Relaxed point defects in Ag2HgGeTeSe3 (Cm)

Each is one defect in a periodic cell, named by the atoms that it adds and removes. Nearby atoms may have rearranged, and its site needn't be the most stable one. Unless it was free, the lattice is the bulk crystal's, which may come from another functional.

One Se vacancy (Ag12Ge6Hg6Se17Te6, charge -2), relaxed in r2SCAN+rVV10:
47
Lattice="8.4717 -4.1739 -6.0052 4.3979 -8.3478 6.0854 -4.3979 -8.3478 -6.0854" pbc="T T T"
Te 4.199 -12.625 -8.034
Se 4.216 -8.349 -7.826
Ag 4.302 -10.525 -6.356
Ag 4.138 -14.624 -6.194
Ag -0.012 -10.752 -5.989
Ag 4.314 -6.502 -6.039
Ag 8.428 -14.438 -5.853
Ag 8.423 -10.576 -5.838
Se 2.207 -10.241 -4.767
Se 2.078 -6.509 -4.678
Se 6.42 -6.031 -4.651
Se 6.415 -18.926 -4.638
Se 2.036 -14.774 -4.607
Se 6.187 -14.438 -4.504
Se 6.192 -10.578 -4.494
Se -2.106 -10.496 -4.443
Se -2.169 -6.214 -4.395
Hg 1.96 -12.385 -3.247
Ge 1.583 -8.427 -3.163
Hg 1.947 -4.329 -3.162
Ge 6.333 -4.142 -3.162
Ge 6.165 -12.505 -3.103
Hg 6.174 -16.76 -3.022
Hg 10.486 -12.479 -3.04
Hg 6.205 -8.199 -2.971
Se 4.341 -4.137 -1.851
Se 4.25 -12.557 -1.707
Se 8.635 -8.387 -1.719
Hg -1.123 -8.335 -1.662
Te 3.814 -8.317 -1.584
Te 8.195 -12.541 -1.455
Te -0.258 -12.446 -1.539
Te -0.305 -4.214 -1.509
Te 3.896 -16.757 -1.442
Ag 4.379 -10.533 -0.08
Ag 4.388 -6.058 -0.103
Ag 0.279 -14.718 -0.001
Ag 0.277 -1.942 0.045
Ag 4.278 -14.446 0.084
Ag 8.632 -10.272 0.096
Se 2.203 -6.061 1.436
Se 2.19 -10.584 1.452
Se 6.415 -10.254 1.52
Ge 2.064 -12.554 2.856
Ge 6.32 -8.332 2.929
Ge 2.082 -4.113 2.872
Se 4.408 -8.341 4.359

One Te vacancy (Ag12Ge6Hg6Se18Te5, charge -2), loosely relaxed in r2SCAN+rVV10:
47
Lattice="8.4717 -4.1739 -6.0052 4.3979 -8.3478 6.0854 -4.3979 -8.3478 -6.0854" pbc="T T T"
Ge 2.15 -12.477 -9.061
Se 4.165 -8.54 -7.883
Hg 5.048 -12.548 -7.699
Ag 4.31 -6.604 -6.19
Ag 4.433 -14.791 -5.977
Ag -0.15 -10.64 -5.969
Ag 4.481 -10.299 -6.031
Se 6.29 -19.013 -4.707
Se 2.117 -14.748 -4.674
Se 2.173 -10.278 -4.743
Se 6.344 -5.978 -4.673
Se 2.19 -6.447 -4.603
Se 6.535 -14.419 -4.529
Se 6.554 -10.623 -4.532
Se -2.211 -10.417 -4.409
Se -2.177 -6.244 -4.421
Hg 6.185 -8.194 -3.264
Hg 6.145 -16.836 -3.239
Ge 2.016 -8.384 -3.218
Hg 1.92 -12.458 -3.146
Ge 6.308 -12.518 -3.094
Hg 10.589 -12.507 -3.039
Hg 1.984 -4.271 -2.858
Se -0.044 -8.394 -2.133
Se 4.346 -12.581 -1.76
Se 8.595 -8.178 -1.79
Se 4.382 -4.095 -1.781
Te 3.982 -16.646 -1.491
Te -0.317 -12.524 -1.51
Te 4.012 -8.396 -1.523
Te 8.311 -12.526 -1.412
Te -0.399 -4.215 -1.439
Ag 0.193 -10.045 -0.182
Ag 0.226 -6.729 -0.2
Ag 8.576 -10.104 -0.075
Ag 4.379 -6.023 -0.068
Ag 4.432 -10.678 0.034
Ag 0.205 -1.918 0.034
Ag 0.177 -14.759 0.115
Ag 4.346 -14.39 0.186
Se 2.176 -6.056 1.44
Se 2.172 -10.629 1.46
Se 6.501 -10.273 1.558
Ge 2.088 -4.085 2.844
Ge 2.069 -12.596 2.861
Ge 6.399 -8.311 2.896
Se 4.503 -8.31 4.326

One Ag vacancy (Ag11Ge6Hg6Se18Te6, charge -1), loosely relaxed in r2SCAN+rVV10:
47
Lattice="8.4717 -4.1739 -6.0052 4.3979 -8.3478 6.0854 -4.3979 -8.3478 -6.0854" pbc="T T T"
Hg 6.047 -12.345 -9.232
Se 4.209 -8.317 -7.82
Te 3.853 -12.593 -7.518
Ag 4.271 -10.261 -6.095
Ag 4.355 -14.884 -5.97
Ag 0.013 -10.627 -6.044
Ag 4.302 -6.442 -6.016
Se 6.632 -19.034 -4.668
Se 2.112 -14.783 -4.579
Se 6.47 -14.427 -4.562
Se -2.209 -10.58 -4.594
Se 6.358 -10.624 -4.563
Se 2.055 -6.474 -4.602
Se 6.418 -6.086 -4.566
Se 2.104 -10.311 -4.521
Hg 6.218 -16.833 -3.191
Ge 6.284 -4.148 -3.159
Ge 10.539 -16.689 -3.123
Ge 6.252 -12.537 -3.118
Ge 1.923 -8.364 -3.14
Hg 6.185 -8.34 -3.055
Ge 10.553 -8.297 -3.052
Hg 1.913 -4.167 -3.094
Hg 1.816 -12.544 -2.951
Hg 10.647 -12.498 -2.873
Se -0.024 -8.38 -1.787
Se 4.335 -4.15 -1.796
Se 4.315 -12.581 -1.744
Se 8.586 -8.374 -1.719
Te 4.009 -16.698 -1.522
Te -0.344 -4.197 -1.482
Te -0.418 -12.782 -1.368
Te 8.245 -12.482 -1.415
Te 3.916 -8.348 -1.439
Ag 0.177 -10.411 -0.16
Ag 0.129 -1.818 -0.121
Ag 4.409 -10.682 0.02
Ag 0.142 -6.51 0.032
Ag 4.41 -6.02 0.025
Ag 4.247 -14.436 0.141
Ag 8.844 -10.206 0.147
Se 1.918 -14.302 1.319
Se 2.214 -10.558 1.509
Se 6.53 -10.244 1.477
Se 2.212 -6.037 1.508
Ge 6.33 -8.351 2.939
Se 4.536 -8.095 4.446

One Hg vacancy (Ag12Ge6Hg5Se18Te6, charge -2), loosely relaxed in r2SCAN+rVV10:
47
Lattice="8.4717 -4.1739 -6.0052 4.3979 -8.3478 6.0854 -4.3979 -8.3478 -6.0854" pbc="T T T"
Te 4.145 -12.53 -7.9
Se 4.202 -8.337 -7.799
Ag 4.306 -10.446 -6.177
Ag 4.283 -14.598 -6.147
Ag 4.298 -6.508 -5.986
Ag -0.081 -10.646 -5.896
Se 6.36 -18.964 -4.566
Se 2.131 -14.773 -4.579
Se 6.39 -14.415 -4.587
Se 6.407 -10.614 -4.598
Se 2.171 -10.238 -4.617
Se 2.085 -6.428 -4.58
Se 6.379 -6.02 -4.562
Se -2.175 -10.507 -4.371
Se -2.174 -6.161 -4.378
Ge 6.251 -12.509 -3.151
Hg 6.215 -16.693 -3.063
Ge 10.525 -16.687 -3.123
Hg 1.869 -12.466 -3.085
Ge 1.931 -8.348 -3.138
Hg 6.254 -8.321 -3.087
Ge 10.538 -8.332 -3.122
Hg 10.516 -12.508 -3.02
Hg 1.889 -4.21 -2.986
Ge 6.302 -4.144 -3.043
Se -0.116 -8.363 -2.043
Se 4.317 -12.552 -1.768
Se 8.618 -8.356 -1.698
Se 4.313 -4.111 -1.718
Te 3.969 -8.351 -1.476
Te 3.967 -16.7 -1.434
Te -0.359 -12.571 -1.442
Te 8.22 -12.559 -1.427
Te -0.396 -4.161 -1.415
Ag 0.12 -10.079 -0.14
Ag 0.154 -6.664 -0.131
Ag 4.411 -10.669 0.027
Ag 8.672 -10.266 0.042
Ag 4.427 -6.034 0.021
Ag 0.234 -14.808 0.124
Ag 4.27 -14.372 0.121
Ag 0.244 -1.92 0.102
Se 2.16 -10.581 1.446
Se 2.176 -6.095 1.45
Se 6.484 -10.253 1.552
Ge 6.355 -8.324 2.965
Se 4.442 -8.351 4.375

One Ge vacancy (Ag12Ge5Hg6Se18Te6, charge -4), loosely relaxed in r2SCAN+rVV10:
47
Lattice="8.4717 -4.1739 -6.0052 4.3979 -8.3478 6.0854 -4.3979 -8.3478 -6.0854" pbc="T T T"
Hg 6.38 -12.525 -8.706
Se 4.239 -8.381 -7.688
Te 3.85 -12.582 -7.554
Ag 4.319 -14.845 -5.962
Ag 0.201 -10.799 -6.038
Ag 4.159 -10.378 -5.907
Ag 4.159 -6.461 -5.863
Se 2.052 -14.777 -4.583
Se -2.113 -10.616 -4.574
Se 6.401 -6.061 -4.557
Se 6.399 -18.9 -4.517
Se 6.417 -14.47 -4.476
Se 6.387 -10.596 -4.503
Se 2.047 -10.025 -4.506
Se 2.023 -6.558 -4.462
Se -2.178 -6.072 -4.525
Hg 1.924 -12.299 -3.401
Hg 1.818 -4.274 -3.401
Hg 10.501 -12.503 -3.179
Ge 10.527 -16.66 -3.069
Ge 6.246 -12.5 -3.104
Ge 6.231 -4.171 -3.145
Hg 6.216 -16.691 -2.852
Hg 6.141 -8.344 -2.685
Se 0.307 -8.352 -1.934
Se 4.303 -12.536 -1.772
Se 4.28 -4.178 -1.834
Se 8.662 -8.37 -1.717
Te 3.618 -8.307 -1.733
Te 8.305 -12.583 -1.468
Te -0.26 -12.516 -1.517
Te -0.33 -4.211 -1.487
Te 3.886 -16.722 -1.343
Ag 4.414 -10.385 -0.211
Ag 4.43 -6.258 -0.158
Ag 0.062 -10.053 -0.073
Ag 0.176 -14.782 0.01
Ag 0.032 -6.714 -0.029
Ag 0.169 -1.946 0.034
Ag 4.499 -14.334 0.091
Ag 8.676 -10.298 0.069
Se 2.208 -10.634 1.406
Se 2.208 -6.045 1.382
Se 6.423 -10.18 1.487
Ge 2.137 -4.185 2.891
Ge 6.357 -8.308 2.97
Se 4.402 -8.365 4.325

One Ge vacancy (Ag12Ge5Hg6Se18Te6, charge -3, atomic moments summing to 0.7 μB), loosely relaxed in r2SCAN+rVV10:
47
Lattice="8.4717 -4.1739 -6.0052 4.3979 -8.3478 6.0854 -4.3979 -8.3478 -6.0854" pbc="T T T"
Hg 6.335 -12.537 -8.721
Se 4.259 -8.38 -7.692
Te 3.859 -12.536 -7.506
Ag 0.162 -10.75 -6.033
Ag 4.299 -14.797 -5.918
Ag 4.278 -10.308 -5.86
Ag 4.195 -6.499 -5.826
Se 2.017 -14.807 -4.577
Se -2.156 -10.623 -4.587
Se -2.186 -6.087 -4.553
Se 6.418 -18.914 -4.502
Se 6.432 -14.458 -4.466
Se 6.48 -10.592 -4.473
Se 2.083 -10.099 -4.546
Se 2.009 -6.574 -4.505
Se 6.423 -6.074 -4.508
Hg 1.896 -12.358 -3.406
Hg 1.819 -4.29 -3.422
Hg 10.465 -12.51 -3.17
Ge 10.524 -16.687 -3.093
Ge 6.268 -12.5 -3.076
Ge 6.248 -4.171 -3.106
Hg 6.233 -16.711 -2.863
Hg 6.223 -8.326 -2.654
Se 0.344 -8.379 -2.155
Se 4.304 -12.493 -1.78
Se 4.279 -4.164 -1.815
Te 3.717 -8.318 -1.731
Se 8.701 -8.357 -1.644
Te -0.264 -12.438 -1.508
Te -0.32 -4.278 -1.488
Te 3.891 -16.698 -1.35
Te 8.3 -12.596 -1.414
Ag -0.011 -6.844 -0.158
Ag 4.373 -6.23 -0.152
Ag 4.375 -10.385 -0.146
Ag -0.008 -9.882 -0.131
Ag 0.157 -14.732 -0.03
Ag 4.503 -14.3 0.049
Ag 0.138 -1.986 -0.009
Ag 8.676 -10.316 0.118
Se 2.157 -10.638 1.405
Se 2.165 -6.058 1.391
Se 6.414 -10.196 1.508
Ge 2.12 -4.185 2.89
Ge 6.337 -8.326 2.997
Se 4.378 -8.364 4.35

One interstitial Se atom (Ag12Ge6Hg6Se19Te6, charge -2), loosely relaxed in r2SCAN+rVV10:
49
Lattice="8.4717 -4.1739 -6.0052 4.3979 -8.3478 6.0854 -4.3979 -8.3478 -6.0854" pbc="T T T"
Ge 6.307 -16.741 -8.973
Hg 6.166 -12.574 -8.812
Se 4.231 -8.065 -7.975
Te 3.749 -12.32 -7.396
Ag 4.472 -14.585 -6.085
Ag -0.177 -10.822 -6.004
Ag 3.968 -9.594 -5.995
Ag 4.208 -6.725 -5.623
Se 5.898 -11.262 -5.548
Ag 8.299 -10.25 -5.152
Se 2.087 -14.875 -4.788
Se 6.51 -5.88 -4.818
Se 1.914 -10.209 -4.587
Se 1.883 -6.472 -4.581
Se 6.63 -18.944 -4.451
Se -2.115 -6.148 -4.488
Se 6.485 -14.459 -4.434
Se -2.248 -10.634 -4.404
Hg 6.603 -8.165 -3.59
Ge 6.086 -12.284 -3.393
Hg 2.004 -12.668 -3.278
Hg 6.086 -16.719 -3.132
Ge 1.793 -8.341 -3.068
Ge 6.29 -4.212 -3.108
Hg 1.87 -4.15 -3.11
Hg 10.476 -12.666 -2.761
Se 7.319 -10.398 -2.503
Se 4.258 -12.577 -1.88
Se 4.249 -4.2 -1.861
Te 4.016 -8.277 -1.815
Te 3.874 -16.85 -1.498
Te -0.053 -12.346 -1.491
Se 0.029 -8.128 -1.529
Te -0.304 -4.364 -1.411
Te 8.307 -12.796 -1.158
Se 9.081 -8.475 -1.232
Ag 4.393 -10.505 -0.298
Ag 4.274 -14.497 -0.153
Ag 0.366 -2.019 -0.211
Ag 4.244 -6.157 -0.082
Ag 0.285 -14.639 -0.048
Ag 0.223 -10.084 0.177
Ag 8.778 -10.66 0.458
Se 6.4 -10.269 1.419
Se 2.41 -10.596 1.488
Se 2.277 -6.126 1.668
Ge 6.338 -8.35 2.844
Ge 2.155 -12.509 2.913
Se 4.504 -8.277 4.344

One interstitial Ge atom (Ag12Ge7Hg6Se18Te6, charge +2), relaxed in r2SCAN+rVV10:
49
Lattice="8.4717 -4.1739 -6.0052 4.3979 -8.3478 6.0854 -4.3979 -8.3478 -6.0854" pbc="T T T"
Ge 1.895 -12.299 -9.147
Hg 5.954 -12.498 -9.046
Se 4.224 -8.164 -7.718
Te 3.797 -12.525 -7.348
Ag 4.292 -15.028 -5.998
Ag 0.054 -10.659 -6.036
Ag 4.449 -10.136 -6.042
Ag 4.339 -6.324 -5.867
Ag 8.567 -10.854 -5.823
Se 6.505 -14.655 -4.708
Se 2.092 -14.839 -4.592
Se -2.129 -10.565 -4.57
Se 2.155 -10.205 -4.625
Se 6.549 -5.823 -4.575
Se 6.547 -18.809 -4.523
Se 2.073 -6.425 -4.531
Se -2.27 -6.081 -4.55
Se 6.397 -10.732 -4.347
Ge 6.222 -12.854 -3.247
Hg 1.817 -12.459 -3.23
Ge 1.774 -8.357 -3.16
Ge 10.524 -16.679 -3.057
Hg 6.184 -16.678 -2.882
Hg 5.376 -7.333 -2.936
Hg 1.834 -4.219 -2.918
Se 8.546 -8.27 -1.981
Se 4.289 -12.739 -1.888
Ge 6.737 -10.13 -1.802
Se -0.118 -8.405 -1.766
Se 4.323 -4.17 -1.751
Te -0.324 -12.582 -1.496
Te 8.253 -12.498 -1.549
Te 3.901 -16.69 -1.376
Te -0.424 -4.375 -1.378
Te 3.648 -8.592 -1.339
Ag 4.532 -6.199 -0.172
Ag 0.198 -14.921 -0.125
Ag 0.313 -2.082 -0.127
Ag 4.712 -11.037 0.014
Ag 0.361 -10.284 -0.049
Ag 4.338 -14.364 0.145
Ag 8.876 -9.729 0.196
Se 2.314 -6.051 1.347
Se 2.41 -10.658 1.456
Se 6.669 -10.344 1.584
Hg 2.093 -8.309 2.806
Ge 2.163 -4.192 2.832
Ge 6.374 -8.382 2.943
Se 4.417 -8.482 4.268

Se in place of one Ag atom (Ag11Ge6Hg6Se19Te6, charge +1), loosely relaxed in r2SCAN+rVV10:
48
Lattice="8.4717 -4.1739 -6.0052 4.3979 -8.3478 6.0854 -4.3979 -8.3478 -6.0854" pbc="T T T"
Hg 6.118 -13.03 -8.691
Se 4.179 -8.251 -7.782
Te 3.798 -12.523 -7.38
Ag 0.076 -10.759 -6.071
Ag 4.421 -14.93 -6.004
Ag 4.245 -10.133 -6.004
Ag 4.14 -6.355 -5.958
Se 8.885 -19.391 -5.342
Se 6.541 -14.28 -4.651
Se -2.197 -10.562 -4.713
Se 2.156 -14.76 -4.65
Se 6.361 -10.562 -4.586
Se 1.89 -6.459 -4.615
Se 6.381 -6.133 -4.63
Se 2.081 -10.289 -4.523
Se 6.699 -18.987 -4.429
Se -2.115 -6.127 -4.053
Hg 1.868 -4.069 -3.261
Hg 10.373 -12.35 -3.244
Ge 6.237 -12.441 -3.119
Ge 1.913 -8.354 -3.14
Hg 6.107 -8.349 -3.052
Ge 6.34 -4.324 -3.107
Ge 10.534 -16.425 -3.029
Hg 1.814 -12.559 -2.992
Hg 6.159 -16.14 -2.857
Se 4.325 -4.146 -1.912
Se 4.289 -12.542 -1.753
Se 8.566 -8.317 -1.836
Te -0.533 -12.925 -1.561
Se 0.063 -8.507 -1.641
Te 3.902 -16.778 -1.48
Te -0.296 -4.09 -1.518
Te 8.267 -12.434 -1.449
Te 3.887 -8.364 -1.419
Ag 0.248 -10.739 -0.246
Ag 0.031 -6.43 -0.108
Ag 4.486 -5.992 -0.077
Ag 0.099 -1.704 -0.083
Ag 4.058 -14.471 0.048
Ag 9.121 -10.108 -0.014
Ag 4.6 -10.699 0.061
Se 2.185 -5.983 1.27
Se 2.259 -10.536 1.372
Se 6.763 -10.199 1.37
Ge 6.35 -8.325 2.824
Ge 2.015 -4.129 2.772
Se 4.367 -8.338 4.053

Te in place of one Ag atom (Ag11Ge6Hg6Se18Te7, charge +1), loosely relaxed in r2SCAN+rVV10:
48
Lattice="8.4717 -4.1739 -6.0052 4.3979 -8.3478 6.0854 -4.3979 -8.3478 -6.0854" pbc="T T T"
Hg 6.147 -13.019 -8.6
Se 4.181 -8.316 -7.782
Te 3.766 -12.516 -7.392
Ag 0.055 -10.795 -6.067
Ag 4.434 -14.919 -6.02
Ag 4.094 -6.394 -6.014
Ag 4.239 -10.157 -5.949
Se 2.16 -14.75 -4.673
Se 6.551 -14.266 -4.66
Se -2.191 -10.513 -4.682
Se 6.373 -10.558 -4.57
Se 1.906 -6.452 -4.587
Se 6.308 -6.145 -4.624
Se 6.693 -18.988 -4.47
Se 2.054 -10.279 -4.52
Se -1.92 -6.078 -3.898
Hg 10.313 -12.272 -3.317
Hg 1.819 -4.066 -3.247
Ge 6.233 -12.441 -3.113
Ge 1.908 -8.348 -3.128
Ge 6.312 -4.311 -3.138
Ge 10.566 -16.377 -2.974
Hg 1.852 -12.555 -2.986
Hg 6.1 -8.35 -3.027
Hg 6.171 -16.101 -2.837
Se 8.568 -8.309 -1.852
Se 4.303 -4.144 -1.932
Se 4.296 -12.585 -1.726
Te -0.528 -12.98 -1.604
Se 0.095 -8.531 -1.583
Te 3.899 -16.798 -1.502
Te 8.266 -12.447 -1.454
Te 3.879 -8.379 -1.411
Te -0.282 -3.965 -1.429
Ag 0.27 -10.825 -0.24
Ag -0.015 -6.369 -0.19
Ag 4.487 -5.995 -0.103
Ag 9.094 -10.109 -0.024
Ag 4.065 -14.555 0.066
Ag 4.563 -10.715 0.065
Ag 0.053 -1.606 0.052
Te 0.627 -15.286 0.502
Se 2.155 -5.938 1.205
Se 6.738 -10.209 1.348
Se 2.245 -10.521 1.392
Ge 2.017 -4.108 2.746
Ge 6.344 -8.322 2.788
Se 4.32 -8.46 3.955

Ag in place of one Se atom (Ag13Ge6Hg6Se17Te6, charge +1), relaxed in r2SCAN+rVV10:
48
Lattice="8.4717 -4.1739 -6.0052 4.3979 -8.3478 6.0854 -4.3979 -8.3478 -6.0854" pbc="T T T"
Hg 5.818 -12.031 -9.121
Se 4.217 -8.272 -7.897
Te 3.778 -12.769 -7.494
Ag 4.34 -10.359 -6.41
Ag 4.298 -15.118 -5.952
Ag 4.345 -6.527 -5.96
Ag 0.086 -10.732 -5.739
Ag 8.541 -10.446 -5.413
Se 6.465 -18.941 -4.612
Se 2.053 -14.836 -4.623
Se 6.354 -14.391 -4.566
Se 2.326 -10.17 -4.638
Se 2.126 -6.54 -4.565
Se 6.473 -6.057 -4.603
Se -2.222 -10.593 -4.494
Se 6.19 -10.62 -4.544
Hg 2.104 -12.474 -3.339
Hg 1.968 -4.29 -3.171
Ge 6.251 -4.148 -3.178
Hg 6.121 -16.709 -3.09
Ge 6.22 -12.514 -3.081
Hg 6.01 -8.263 -3.108
Ge 1.698 -8.391 -3.041
Ge 10.538 -8.384 -3.05
Hg 10.483 -12.525 -2.898
Ag -0.432 -9.636 -2.594
Se 8.56 -8.483 -1.791
Se 4.336 -3.966 -1.815
Se 4.308 -12.544 -1.704
Te -0.19 -12.394 -1.594
Te -0.256 -4.408 -1.467
Te 3.916 -16.868 -1.433
Te 8.199 -12.554 -1.375
Te 3.819 -8.247 -1.439
Ag 4.621 -14.594 -0.167
Ag 0.172 -2.054 -0.153
Ag 4.505 -10.509 -0.101
Ag 4.463 -5.886 -0.144
Ag 0.244 -14.669 0.049
Ag 8.668 -10.242 0.128
Ag 0.135 -10.317 0.18
Se 2.406 -14.275 1.404
Se 2.345 -10.533 1.503
Se 2.396 -6.107 1.545
Se 6.462 -10.267 1.552
Ge 2.137 -12.427 2.938
Ge 6.318 -8.352 2.969
Se 4.43 -8.285 4.416

Ag in place of one Se atom (Ag13Ge6Hg6Se17Te6, charge -1), loosely relaxed in r2SCAN+rVV10:
48
Lattice="8.4717 -4.1739 -6.0052 4.3979 -8.3478 6.0854 -4.3979 -8.3478 -6.0854" pbc="T T T"
Hg 6.487 -11.54 -8.438
Te 3.882 -12.771 -7.834
Se 4.225 -8.389 -7.803
Ag 4.564 -10.582 -6.325
Ag 0.174 -10.8 -6.047
Ag 4.208 -14.765 -5.94
Ag 4.252 -6.591 -5.949
Ag 8.593 -14.269 -5.717
Se 2.391 -10.285 -4.828
Se 6.412 -6.048 -4.669
Se 6.297 -18.911 -4.579
Se 1.966 -14.855 -4.603
Se 6.57 -10.703 -4.619
Se 2.039 -6.563 -4.556
Se 6.311 -14.475 -4.466
Se -1.961 -10.521 -4.469
Hg 2.025 -12.452 -3.342
Ge 6.177 -4.18 -3.182
Ge 10.577 -16.463 -3.053
Ge 6.264 -12.509 -3.095
Ge 1.778 -8.573 -3.131
Hg 6.308 -8.378 -3.147
Hg 10.449 -12.256 -2.958
Hg 1.825 -4.362 -3.037
Hg 6.123 -16.758 -2.944
Ag -0.495 -9.587 -2.318
Se 4.31 -12.492 -1.768
Se 4.25 -4.23 -1.808
Se 8.679 -8.278 -1.746
Te -0.187 -12.369 -1.564
Te 4 -8.371 -1.638
Te 8.211 -12.583 -1.36
Te 3.861 -16.744 -1.343
Te -0.38 -4.285 -1.313
Ag -0.041 -7.3 -0.517
Ag 4.443 -14.378 -0.012
Ag 4.515 -10.537 -0.031
Ag 8.568 -10.193 0
Ag 4.24 -6.161 -0.014
Ag 0.096 -14.679 0.082
Ag 0.322 -1.912 0.104
Se 1.991 -6.03 1.33
Se 2.235 -14.118 1.449
Se 2.339 -10.364 1.558
Se 6.473 -10.299 1.645
Ge 2.122 -4.165 2.849
Ge 6.286 -8.347 3.014
Se 4.373 -8.295 4.447

Ag in place of one Se atom (Ag13Ge6Hg6Se17Te6, charge -3), loosely relaxed in r2SCAN+rVV10:
48
Lattice="8.4717 -4.1739 -6.0052 4.3979 -8.3478 6.0854 -4.3979 -8.3478 -6.0854" pbc="T T T"
Te 4.013 -12.701 -7.943
Se 4.286 -8.497 -7.803
Ag 4.309 -10.631 -6.227
Ag 8.197 -13.971 -6.051
Ag 8.184 -11.071 -6.065
Ag -0.184 -10.716 -6.102
Ag 4.32 -6.546 -6.122
Ag 3.914 -14.444 -5.85
Se 2.081 -10.285 -4.867
Se 2.018 -6.487 -4.844
Se 6.427 -5.962 -4.746
Se 6.336 -18.929 -4.638
Se 1.699 -14.743 -4.579
Se 6.135 -14.411 -4.451
Se 6.209 -10.535 -4.425
Se -2.096 -10.261 -4.385
Se -2.198 -6.535 -4.373
Ge 1.694 -8.398 -3.261
Hg 10.423 -12.458 -3.201
Ge -2.123 -12.335 -3.184
Hg 1.935 -12.308 -3.188
Hg 1.846 -4.378 -3.222
Ge 6.229 -4.136 -3.161
Hg 6.832 -8.031 -3.076
Hg 6.321 -16.762 -2.985
Ge 6.133 -12.473 -3.049
Hg -1.253 -8.376 -2.212
Te 4.17 -8.363 -2.064
Se 4.222 -4.202 -1.861
Se 4.204 -12.471 -1.656
Te 3.881 -16.736 -1.6
Te 8.196 -12.519 -1.453
Se 8.88 -8.186 -1.51
Te -0.3 -4.408 -1.42
Te -0.177 -12.33 -1.346
Ag 2.078 -8.321 -0.238
Ag 4.046 -6.298 -0.211
Ag 4.13 -10.308 -0.058
Ag 0.239 -14.762 -0.01
Ag 4.124 -14.464 0.01
Ag 0.362 -2.081 -0.018
Ag 8.529 -10.245 0.079
Se 1.929 -10.642 1.414
Se 1.946 -5.953 1.429
Se 6.273 -10.255 1.467
Ge 2.141 -12.73 2.778
Ge 6.213 -8.34 2.894
Se 4.332 -8.416 4.348

Ag in place of one Se atom (Ag13Ge6Hg6Se17Te6, charge -2, atomic moments summing to 0.7 μB), loosely relaxed in r2SCAN+rVV10:
48
Lattice="8.4717 -4.1739 -6.0052 4.3979 -8.3478 6.0854 -4.3979 -8.3478 -6.0854" pbc="T T T"
Te 4.032 -12.729 -7.982
Se 4.221 -8.489 -7.785
Ag 4.325 -10.67 -6.26
Ag 8.176 -13.968 -6.094
Ag 8.145 -11.053 -6.123
Ag -0.126 -10.75 -6.117
Ag 4.284 -6.538 -6.118
Ag 3.943 -14.446 -5.866
Se 2.113 -10.282 -4.876
Se 2.02 -6.485 -4.798
Se 6.397 -5.957 -4.749
Se 6.333 -18.921 -4.625
Se 1.729 -14.752 -4.587
Se 6.156 -14.404 -4.455
Se 6.214 -10.54 -4.442
Se -2.068 -10.409 -4.39
Se -2.196 -6.342 -4.375
Ge 1.709 -8.419 -3.255
Hg 1.969 -12.326 -3.225
Hg 1.855 -4.339 -3.233
Ge 6.224 -4.135 -3.155
Ge 10.555 -16.812 -3.119
Hg 10.46 -12.454 -3.14
Ge -2.145 -12.421 -3.132
Hg 6.834 -8.045 -3.129
Hg 6.223 -16.754 -3.005
Ge 6.141 -12.47 -3.05
Hg -1.274 -8.364 -2.276
Te 4.186 -8.403 -2.052
Se 4.226 -4.23 -1.858
Se 4.215 -12.472 -1.666
Te 3.852 -16.73 -1.533
Te 8.203 -12.519 -1.459
Se 8.853 -8.22 -1.512
Te -0.153 -12.321 -1.379
Te -0.3 -4.367 -1.428
Ag 2.05 -8.3 -0.293
Ag 4.093 -6.335 -0.223
Ag 0.219 -14.735 0.006
Ag 4.169 -14.434 0.02
Ag 4.13 -10.322 -0.043
Ag 0.331 -2.044 0.041
Ag 8.523 -10.266 0.103
Se 1.938 -10.664 1.432
Se 1.964 -5.976 1.402
Se 6.273 -10.245 1.481
Ge 6.221 -8.331 2.913
Se 4.334 -8.397 4.371

Ag in place of one Te atom (Ag13Ge6Hg6Se18Te5, charge +1), relaxed in r2SCAN+rVV10:
48
Lattice="8.4717 -4.1739 -6.0052 4.3979 -8.3478 6.0854 -4.3979 -8.3478 -6.0854" pbc="T T T"
Se 4.123 -8.502 -7.806
Ag 3.917 -12.602 -7.487
Ag 0.017 -10.787 -6.222
Ag 4.356 -6.551 -6.094
Ag 8.451 -18.945 -5.891
Ag 4.374 -10.208 -5.937
Ag 4.462 -14.928 -5.806
Se 2.123 -14.752 -4.655
Se -2.139 -10.596 -4.651
Se 2.069 -10.327 -4.662
Se 6.2 -19.016 -4.61
Se 2.159 -6.479 -4.607
Se -2.264 -6.091 -4.583
Se 6.461 -6.048 -4.618
Se 6.558 -14.434 -4.48
Se 6.416 -10.643 -4.496
Ge 1.989 -8.397 -3.206
Hg 6.069 -8.222 -3.157
Hg 6.095 -16.791 -3.131
Hg 1.896 -12.536 -3.078
Hg -2.237 -8.381 -3.139
Ge 10.579 -8.279 -3.077
Hg 1.886 -4.168 -3.093
Ge 6.394 -4.174 -3.059
Ge 10.496 -16.724 -3.039
Hg 10.473 -12.58 -2.963
Ge 6.252 -12.545 -3.041
Se 4.332 -4.327 -1.852
Se 0.097 -8.169 -1.76
Se 8.57 -8.006 -1.822
Se 4.292 -12.621 -1.716
Te -0.358 -4.151 -1.456
Te 3.914 -16.72 -1.447
Te -0.328 -12.484 -1.438
Te 3.924 -8.495 -1.444
Te 8.234 -12.484 -1.332
Ag 8.577 -9.964 -0.175
Ag 0.206 -10.118 -0.127
Ag 0.182 -1.772 -0.09
Ag 4.38 -6.148 -0.03
Ag 4.386 -14.477 0.133
Ag 4.415 -10.77 0.109
Ag 0.177 -6.343 0.136
Se 2.174 -10.656 1.515
Se 6.528 -10.232 1.499
Se 2.267 -6.064 1.576
Ge 6.369 -8.311 2.906
Se 4.437 -8.222 4.268
